Relaxed structures from a DFT study of F on O's site in a stack of amorphous HfO2 between TiN(001) electrodes

They can include metastable forms and reference structures, such as a clean host or a free molecule. Learned potentials proposed many of the starting structures, and made any amorphous part.

A periodic cell (FHf53N65O105Ti65), relaxed in r2SCAN:
289
Lattice="10.79 0 0 0 10.79 0 -0.3902 -0.1193 27.2244" pbc="T T T"
Ti 2.402 0.715 0.046
N 4.478 1.157 0.047
Ti 5.698 5.72 0.026
N 7.774 6.147 0.047
N 1.147 6.937 0.029
Ti 3.239 7.338 0.049
N 0.322 0.31 0.057
Ti 6.536 1.672 0.067
N 8.626 1.987 0.063
Ti 10.69 2.306 0.089
Ti 8.162 4.065 0.059
Ti 1.618 4.923 0.052
Ti 9.849 6.552 0.083
Ti 7.318 8.139 0.062
Ti 0.748 9.037 0.1
Ti 4.872 9.878 0.073
Ti 9.071 10.769 0.109
N 2.398 0.734 2.131
Ti 4.475 1.15 2.124
N 6.541 1.576 2.135
Ti 8.619 1.986 2.147
N 10.699 2.392 2.127
Ti 1.998 2.799 2.096
N 4.054 3.23 2.087
Ti 6.12 3.636 2.088
N 8.198 4.061 2.13
Ti 10.289 4.475 2.086
N 1.571 4.877 2.109
Ti 3.624 5.305 2.082
N 5.707 5.717 2.09
Ti 7.78 6.139 2.135
N 9.861 6.545 2.14
Ti 1.15 6.945 2.141
N 3.227 7.371 2.11
Ti 5.311 7.795 2.126
N 7.369 8.212 2.12
Ti 9.442 8.613 2.078
Ti 2.814 9.449 2.054
N 4.879 9.869 2.136
Ti 6.943 10.304 2.066
Ti 0.321 0.329 2.157
N 0.737 9.033 2.154
N 9.036 10.706 2.15
N 4.465 1.156 4.247
Ti 6.545 1.556 4.249
N 8.618 1.98 4.248
Ti 10.692 2.394 4.222
N 1.978 2.811 4.224
Ti 4.05 3.234 4.209
N 6.122 3.643 4.21
Ti 8.201 4.054 4.234
N 10.282 4.472 4.221
Ti 1.575 4.883 4.207
N 3.635 5.299 4.222
Ti 5.699 5.718 4.215
N 7.791 6.135 4.232
N 1.15 6.962 4.227
Ti 3.22 7.389 4.221
N 5.302 7.794 4.214
Ti 7.383 8.225 4.239
N 9.451 8.625 4.245
Ti 0.734 9.049 4.242
N 2.812 9.456 4.237
Ti 4.883 9.864 4.239
N 6.958 10.284 4.235
N 0.32 0.324 4.268
Ti 2.397 0.726 4.259
Ti 9.868 6.552 4.252
Ti 9.032 10.693 4.275
N 6.542 1.56 6.347
Ti 1.96 2.809 6.35
N 4.044 3.226 6.327
Ti 6.12 3.63 6.322
N 8.204 4.049 6.312
Ti 10.298 4.473 6.337
N 5.715 5.716 6.298
Ti 7.794 6.131 6.346
Ti 1.131 6.967 6.309
N 3.227 7.38 6.311
Ti 5.322 7.801 6.301
N 7.39 8.213 6.329
N 4.884 9.876 6.348
Ti 0.317 0.34 6.381
N 2.382 0.757 6.362
Ti 4.452 1.179 6.392
Ti 8.612 1.976 6.356
N 10.685 2.399 6.38
N 1.563 4.889 6.364
Ti 3.647 5.276 6.379
N 9.871 6.543 6.351
Ti 9.472 8.62 6.393
N 0.734 9.048 6.35
Ti 2.801 9.475 6.418
Ti 6.958 10.272 6.392
N 9.033 10.695 6.388
Ti 8.2 3.994 8.306
Ti 3.234 7.353 8.284
Ti 2.326 0.794 8.422
Ti 6.558 1.551 8.401
Ti 4.052 3.302 8.4
N 6.134 3.637 8.393
N 10.274 4.472 8.445
Ti 5.711 5.739 8.351
Ti 9.961 6.516 8.418
N 1.164 6.98 8.421
N 5.311 7.797 8.409
Ti 7.38 8.236 8.372
Ti 0.72 9.011 8.399
Ti 4.938 9.806 8.392
N 4.443 1.181 8.546
N 8.574 1.979 8.543
Ti 10.662 2.459 8.512
N 1.952 2.833 8.459
Ti 1.518 4.887 8.49
N 3.635 5.341 8.532
N 7.81 6.108 8.479
N 2.829 9.43 8.541
Ti 9.023 10.711 8.458
N 0.313 0.346 8.581
N 9.489 8.615 8.581
N 6.958 10.249 8.578
O 5.746 5.732 10.433
O 10.355 2.296 10.536
F 8.242 4.046 10.471
O 7.621 8.143 10.484
O 0.759 9.236 10.526
O 2.44 0.582 10.634
O 6.523 1.284 10.582
O 4.063 3.352 10.606
O 1.671 5.192 10.586
Hf 7.664 6.1 10.595
O 9.813 6.481 10.608
Hf 4.432 1.423 10.693
Hf 3.761 5.344 10.711
Hf 2.845 9.251 10.654
O 4.79 10.05 10.651
O 8.976 10.681 10.726
O 3.439 7.388 11.148
Hf 0.335 0.586 11.2
Hf 9.742 8.499 11.163
Hf 8.347 2.067 11.267
Hf 6.759 9.883 11.264
Hf 0.559 5.581 12.182
O 5.725 8.474 12.54
O 7.282 3.082 12.642
O 8.343 8.999 12.637
O 7.665 6.122 12.665
O 1.29 1.378 12.799
O 9.589 1.539 12.829
O 4.176 1.637 12.776
O 4.227 5.414 12.809
O 10.525 7.417 12.762
O 2.634 9.272 12.829
O -0.099 9.925 12.786
O 7.003 0.288 12.932
O 10.016 4.319 12.97
O 1.893 4 13.068
Hf 3.982 7.485 13.268
O 1.885 6.597 13.533
Hf 2.8 0.434 13.739
Hf 3.803 3.6 13.692
Hf 7.812 4.477 13.845
Hf 7.207 7.767 13.816
Hf 8.979 10.629 13.822
Hf 0.403 2.861 13.979
Hf 0.851 8.465 14.13
O 5.486 7.171 14.681
O 4.438 10.277 14.72
Hf 6.107 0.715 14.781
O 2.459 2.191 14.839
O 7.401 9.406 15.009
O 5.023 2.342 15.138
O 6.268 4.691 15.054
O 8.05 1.188 15.152
O 2.947 7.89 15.176
O 1.763 10.151 15.176
O 9.966 9.548 15.3
O 8.971 3.855 15.367
O 0.598 4.61 15.439
O 8.184 6.532 15.351
O -0.08 1.528 15.492
O 3.458 4.521 15.483
Hf 2.056 5.976 15.612
O 0.3 7.144 15.789
Hf 9.759 5.498 16.409
Hf 6.21 6.18 16.38
Hf 3.77 9.403 16.451
Hf 9.037 2.278 16.648
Hf 3.552 2.606 16.608
O 6.21 -0.048 16.732
Hf 0.418 10.616 16.653
Hf 8.021 9.601 16.951
O 3.302 0.658 17.075
O 4.801 7.747 17.117
O 9.338 0.4 17.391
O 7.367 2.405 17.672
O 10.203 3.628 17.698
O 7.686 5.254 17.687
O 2.111 6.363 17.681
O 1.984 9.284 17.709
O 5.025 5.18 17.797
O 7.267 7.858 17.843
O 4.948 2.506 18.039
O 2.378 3.59 17.986
O 10.135 9.09 17.989
O 1.03 1.087 18.12
O 10.064 6.398 18.272
Hf 0.805 7.735 18.53
O 4.496 9.864 18.481
Hf 5.958 0.816 18.676
Hf 6.406 3.844 18.689
O 7.576 10.402 18.848
Hf 3.299 5.219 18.953
Hf 2.686 0.1 19.058
Hf 0.692 2.875 19.121
Hf 5.39 8.082 19.054
Hf 8.324 6.507 19.409
Hf 9.529 10.374 19.606
O 9.745 1.593 19.776
O 3.805 7.038 19.933
O 6.832 2.11 20.076
O 6.389 6.612 20.083
O 0.713 10.038 20.105
O 4.441 0.995 20.185
O 4.705 4.213 20.226
O 7.646 4.532 20.224
O 8.65 8.47 20.191
O 1.963 1.632 20.418
O 2.075 4.36 20.404
O 1.157 7.082 20.393
O 10.356 3.809 20.556
O 5.961 9.333 20.604
O 3.06 9.638 20.757
Hf 8.545 2.796 20.865
O 9.376 6.245 21.195
Hf 3.436 2.848 21.496
Hf 0.451 5.351 21.514
Hf 5.746 5.371 21.687
Hf 1.513 -0.018 21.839
Hf 2.788 7.638 21.772
Hf 7.657 9.061 21.846
Hf 4.724 10.435 21.808
O 9.066 10.618 21.778
O 3.302 0.958 22.549
O 6.656 7.236 22.639
O 4.974 3.506 22.698
O 4.164 6.168 22.662
O 8.419 2.364 22.774
O 1.716 6.238 22.833
O 4.281 8.664 22.772
O 2.213 3.547 22.948
O 1.717 9.115 22.92
O 0.541 1.209 23.045
O 7.095 4.777 23.004
O 6.444 10.38 22.95
O 10.077 4.8 23.116
Hf 8.55 6.196 23.065
O 8.998 8.204 23.102
Hf 9.439 0.994 23.598
Hf 2.954 5.239 24.315
Hf 5.171 7.56 24.307
Hf 5.935 3.595 24.61
Hf 1.723 2.391 24.676
O 5.126 5.56 24.984
O 3.084 7.262 24.984
Hf 2.322 9.28 24.977
O 8.565 10.52 24.952
O 6.113 1.617 25.065
O 10.349 2.304 25.056
O 3.61 3.311 25.093
Hf 9.842 4.319 25.111
O 9.252 6.39 25.052
O 6.941 8.284 25.113
Hf 9.207 8.474 25.12
O 4.543 9.546 25.12
Hf 6.395 10.45 25.067
O 2.127 0.509 25.161
O 7.859 3.894 25.238
O 1.192 4.566 25.151
O 0.337 8.938 25.212
N 1.605 2.642 27.064
N 5.727 3.563 27.057
N 2.43 9.301 27.135
Ti 3.677 3.097 27.209
N 9.9 4.338 27.21
N 3.24 5.187 27.165
N 4.918 7.661 27.191
N 9.035 8.524 27.22
N 6.564 10.213 27.177

A periodic cell (FHf53N65O105Ti65), relaxed in r2SCAN:
289
Lattice="10.79 0 0 0 10.79 0 -0.3902 -0.1193 27.2244" pbc="T T T"
Ti 2.402 0.719 0.044
N 4.48 1.167 0.049
Ti 5.699 5.729 0.03
N 7.775 6.158 0.05
N 1.149 6.946 0.034
Ti 3.239 7.348 0.047
N 0.322 0.321 0.059
Ti 6.54 1.684 0.07
N 8.628 1.998 0.065
Ti 10.689 2.319 0.09
Ti 8.164 4.076 0.062
Ti 1.619 4.933 0.057
Ti 9.851 6.563 0.086
Ti 7.319 8.149 0.061
Ti 0.75 9.046 0.099
Ti 4.867 9.887 0.077
Ti 9.074 10.779 0.111
N 2.405 0.746 2.131
Ti 4.482 1.161 2.125
N 6.548 1.589 2.14
Ti 8.627 1.998 2.146
N 10.706 2.404 2.132
Ti 2.003 2.809 2.098
N 4.061 3.241 2.091
Ti 6.128 3.647 2.095
N 8.206 4.073 2.137
Ti 10.295 4.486 2.091
N 1.577 4.887 2.112
Ti 3.631 5.315 2.091
N 5.714 5.728 2.094
Ti 7.788 6.15 2.137
N 9.867 6.557 2.143
Ti 1.155 6.956 2.144
N 3.234 7.383 2.111
Ti 5.318 7.808 2.128
N 7.375 8.224 2.122
Ti 9.447 8.626 2.079
Ti 2.822 9.462 2.056
N 4.887 9.881 2.138
Ti 6.949 10.319 2.071
Ti 0.327 0.342 2.16
N 0.744 9.046 2.152
N 9.042 10.719 2.153
N 4.48 1.17 4.249
Ti 10.705 2.409 4.235
N 1.992 2.825 4.224
Ti 4.063 3.246 4.219
N 6.135 3.657 4.218
Ti 8.215 4.069 4.242
N 10.294 4.487 4.227
Ti 1.585 4.898 4.209
N 3.648 5.313 4.227
Ti 5.713 5.731 4.219
N 7.803 6.149 4.237
N 1.162 6.976 4.228
Ti 3.233 7.403 4.222
N 5.315 7.807 4.216
Ti 7.397 8.237 4.24
N 9.464 8.639 4.244
Ti 0.748 9.062 4.239
N 2.826 9.469 4.237
Ti 4.896 9.88 4.238
N 6.972 10.299 4.238
N 0.335 0.338 4.269
Ti 2.412 0.739 4.259
Ti 6.56 1.574 4.256
N 8.631 1.996 4.264
Ti 9.878 6.566 4.254
Ti 9.046 10.707 4.28
Ti 1.982 2.83 6.347
N 4.065 3.242 6.336
Ti 6.14 3.65 6.331
N 8.222 4.066 6.328
Ti 10.313 4.49 6.345
N 5.73 5.732 6.305
Ti 1.152 6.982 6.305
N 3.245 7.396 6.312
Ti 5.337 7.816 6.303
N 7.407 8.229 6.33
N 0.754 9.062 6.348
N 4.906 9.892 6.349
Ti 0.341 0.353 6.381
N 2.407 0.773 6.36
Ti 4.48 1.196 6.393
N 6.563 1.578 6.353
Ti 8.633 1.993 6.39
N -0.082 2.416 6.379
N 1.582 4.906 6.368
Ti 3.666 5.294 6.374
Ti 7.806 6.144 6.355
N 9.887 6.56 6.354
Ti 9.492 8.638 6.391
Ti 2.823 9.488 6.416
Ti 6.98 10.29 6.391
N 9.055 10.711 6.381
Ti 8.215 4.027 8.326
Ti 3.258 7.364 8.282
Ti 2.388 0.801 8.415
Ti 6.55 1.569 8.403
Ti 4.062 3.316 8.41
N 6.152 3.658 8.401
Ti 5.716 5.749 8.361
Ti 9.975 6.537 8.425
N 1.185 6.999 8.41
N 5.331 7.815 8.409
Ti 7.398 8.252 8.372
Ti 0.755 9.025 8.397
Ti 4.968 9.832 8.394
Ti 9.052 10.702 8.441
Ti -0.052 2.486 8.479
N 1.985 2.853 8.457
N 10.293 4.491 8.463
Ti 1.54 4.921 8.501
N 7.819 6.125 8.482
N 2.864 9.44 8.543
N 0.358 0.358 8.572
N 4.473 1.201 8.57
N 8.598 1.997 8.637
N 3.654 5.361 8.567
N 9.516 8.634 8.575
N 6.986 10.271 8.569
O 5.739 5.756 10.435
O 10.503 2.309 10.503
O 7.644 8.178 10.489
O 0.814 9.232 10.508
O 2.514 0.596 10.621
O 6.56 1.326 10.596
O 4.089 3.365 10.606
F 8.167 4.036 10.617
O 1.693 5.274 10.564
Hf 7.661 6.132 10.594
O 9.799 6.507 10.59
Hf 2.909 9.251 10.664
O 4.835 10.067 10.657
O 9.035 10.718 10.658
Hf 4.484 1.455 10.767
Hf 3.761 5.346 10.8
Hf 8.516 1.972 10.961
Hf 0.478 0.575 11.149
O 3.494 7.414 11.207
Hf 9.768 8.528 11.162
Hf 6.79 9.899 11.295
Hf 0.535 5.571 12.169
O 5.795 8.525 12.583
O 8.405 9.079 12.641
O 7.667 6.197 12.652
O 10.539 7.465 12.747
O -0.06 10.016 12.699
O 1.325 1.398 12.778
O 9.487 1.67 12.76
O 2.624 9.329 12.821
O 7.049 0.303 12.927
O 4.345 1.598 12.864
O 6.64 3.384 12.939
O 4.307 5.505 12.869
O 1.61 4.07 12.98
O 9.831 4.395 12.962
Hf 4.053 7.559 13.32
O 1.858 6.62 13.533
Hf 2.818 0.606 13.844
Hf 7.922 4.573 13.842
Hf 7.315 7.817 13.837
Hf 9.072 -0.031 13.896
Hf 0.357 2.907 13.922
Hf 4.872 3.768 13.869
Hf 0.964 8.573 13.984
Hf 6.069 0.61 14.694
O 5.592 7.226 14.712
O 4.42 10.185 14.679
O 2.23 2.107 15.016
O 7.514 9.463 15.041
O 7.919 1.236 15.141
O 6.194 4.704 15.078
O 10.149 9.381 15.12
O 2.985 7.851 15.171
O 1.853 10.147 15.23
O 10.482 1.278 15.299
O 5.015 2.219 15.274
O 8.198 6.415 15.289
O 8.931 3.773 15.379
O 0.568 4.534 15.429
O 3.533 4.47 15.466
Hf 2.074 5.875 15.515
O 0.348 6.987 16.145
Hf 9.76 5.362 16.491
Hf 6.211 6.256 16.456
Hf 3.778 9.404 16.465
Hf 8.97 2.176 16.64
Hf 3.422 2.63 16.585
Hf 0.355 10.471 16.602
O 6.054 10.623 16.717
O 4.848 7.769 17.115
Hf 7.815 9.582 17.063
O 3.418 0.653 17.183
O 9.243 0.251 17.31
O 7.281 2.357 17.617
O 2.308 6.298 17.604
O 10.158 3.543 17.662
O 7.683 5.216 17.661
O 1.948 9.244 17.698
O 5.06 5.27 17.865
O 7.249 7.762 17.862
O 0.986 1.039 18.009
O 2.281 3.589 17.99
O 10.125 9.003 17.995
O 4.854 2.621 18.06
Hf 0.8 7.541 18.278
O 10.046 6.205 18.379
Hf 5.786 0.852 18.604
O 4.428 9.773 18.554
Hf 6.395 3.835 18.682
O 7.435 10.43 18.879
Hf 2.61 0.036 19.047
Hf 3.286 5.166 18.973
Hf 0.648 2.795 19.104
Hf 5.327 8.011 19.111
Hf 8.313 6.465 19.437
Hf 9.5 10.301 19.594
O 9.659 1.546 19.651
O 6.757 2.111 20.028
O 3.802 6.98 19.988
O 6.392 6.562 20.134
O 0.647 10.125 20.135
O 4.395 0.962 20.181
O 7.693 4.487 20.188
O 8.58 8.465 20.188
O 4.705 4.198 20.257
O 1.175 6.99 20.258
O 1.931 1.612 20.382
O 2.079 4.306 20.436
O 10.346 3.72 20.569
O 5.898 9.233 20.661
Hf 8.498 2.723 20.816
O 2.993 9.613 20.771
O 9.365 6.242 21.206
Hf 3.408 2.838 21.495
Hf 0.427 5.317 21.469
Hf 5.687 5.373 21.717
Hf 2.711 7.628 21.749
Hf 4.674 10.404 21.803
O 9.011 10.632 21.763
Hf 1.475 -0.012 21.853
Hf 7.615 9.061 21.862
O 3.265 0.95 22.543
O 8.37 2.365 22.748
O 4.932 3.516 22.723
O 4.112 6.178 22.68
O 6.61 7.242 22.686
O 1.658 6.229 22.804
O 4.183 8.669 22.815
O 1.635 9.104 22.919
O 0.501 1.23 23.039
O 2.196 3.536 22.965
O 7.066 4.778 23.003
O 6.391 10.377 22.953
O 10.058 4.792 23.113
Hf 8.532 6.183 23.068
O 8.968 8.198 23.098
Hf 9.404 1.02 23.593
Hf 2.939 5.235 24.301
Hf 5.151 7.566 24.314
Hf 5.928 3.604 24.612
Hf 1.707 2.393 24.684
Hf 2.316 9.276 24.949
O 8.55 10.526 24.941
O 5.111 5.567 24.988
O 3.054 7.254 24.999
O 6.114 1.627 25.072
O 10.332 2.313 25.061
O 3.596 3.32 25.107
Hf 9.842 4.333 25.108
O 9.248 6.399 25.051
O 6.93 8.298 25.125
Hf 9.199 8.482 25.112
O 4.532 9.553 25.137
Hf 6.382 10.457 25.07
O 2.117 0.508 25.152
O 7.855 3.909 25.238
O 1.182 4.577 25.157
O 0.33 8.941 25.222
N 1.603 2.649 27.067
N 5.728 3.574 27.062
N 2.428 9.307 27.125
Ti 3.677 3.105 27.209
N 9.901 4.349 27.214
N 3.24 5.195 27.182
N 4.917 7.668 27.192
N 9.037 8.534 27.216
N 6.564 10.225 27.181
